Relaxed crystal structures

MgTa3Os4 (I4/mmm), relaxed in r2SCAN:
{"group": "I4/mmm", "cell": {"a": 4.448, "c": 12.587}, "sites": [["Mg", "2a", 0, 0, 0], ["Ta", "2b", 0, 0, 0.5], ["Ta", "4e", 0, 0, 0.2473], ["Os", "8g", 0, 0.5, 0.1248]]}

Ta4W (I4/m), relaxed in PBEsol:
{"group": "I4/m", "cell": {"a": 7.293, "c": 3.238}, "sites": [["Ta", "8h", 0.2062, 0.4048, 0], ["W", "2a", 0, 0, 0]]}

Ta5Co (Cmmm), relaxed in r2SCAN:
{"group": "Cmmm", "cell": {"a": 13.969, "b": 13.959, "c": 5.219}, "sites": [["Co", "2a", 0, 0, 0], ["Ta", "4g", 0.4008, 0, 0], ["Ta", "8p", 0.3022, 0.1685, 0], ["Ta", "8p", 0.4035, 0.3455, 0], ["Ta", "8o", 0.1988, 0, 0.2541], ["Ta", "2c", 0.5, 0, 0.5], ["Ta", "4j", 0, 0.1031, 0.5], ["Ta", "8q", 0.3293, 0.297, 0.5], ["Co", "8q", 0.1575, 0.405, 0.5], ["Ta", "8n", 0, 0.3142, 0.2494]]}

Ta5Co (C2/m), no spin, relaxed in r2SCAN:
{"group": "C2/m", "cell": {"a": 10.178, "b": 3.278, "c": 6.338, "beta": 108.57}, "sites": [["Ta", "2a", 0, 0, 0], ["Ta", "4i", 0.3372, 0, 0.1756], ["Ta", "4i", 0.3387, 0, 0.6627], ["Co", "2c", 0, 0, 0.5]]}

Ta2NiGe (P21/m), relaxed in r2SCAN:
{"group": "P2_1/m", "cell": {"a": 5.118, "b": 3.608, "c": 7.044, "beta": 110.03}, "sites": [["Ta", "2e", 0.1886, 0.25, 0.4281], ["Ta", "2e", 0.1971, 0.25, 0.9185], ["Ni", "2e", 0.6548, 0.25, 0.2913], ["Ge", "2e", 0.6474, 0.25, 0.7861]]}

TaNi (Cmcm), relaxed in r2SCAN:
{"group": "Cmcm", "cell": {"a": 3.033, "b": 9.682, "c": 3.889}, "sites": [["Ta", "4c", 0, 0.1497, 0.25], ["Ni", "4c", 0, 0.4251, 0.25]]}
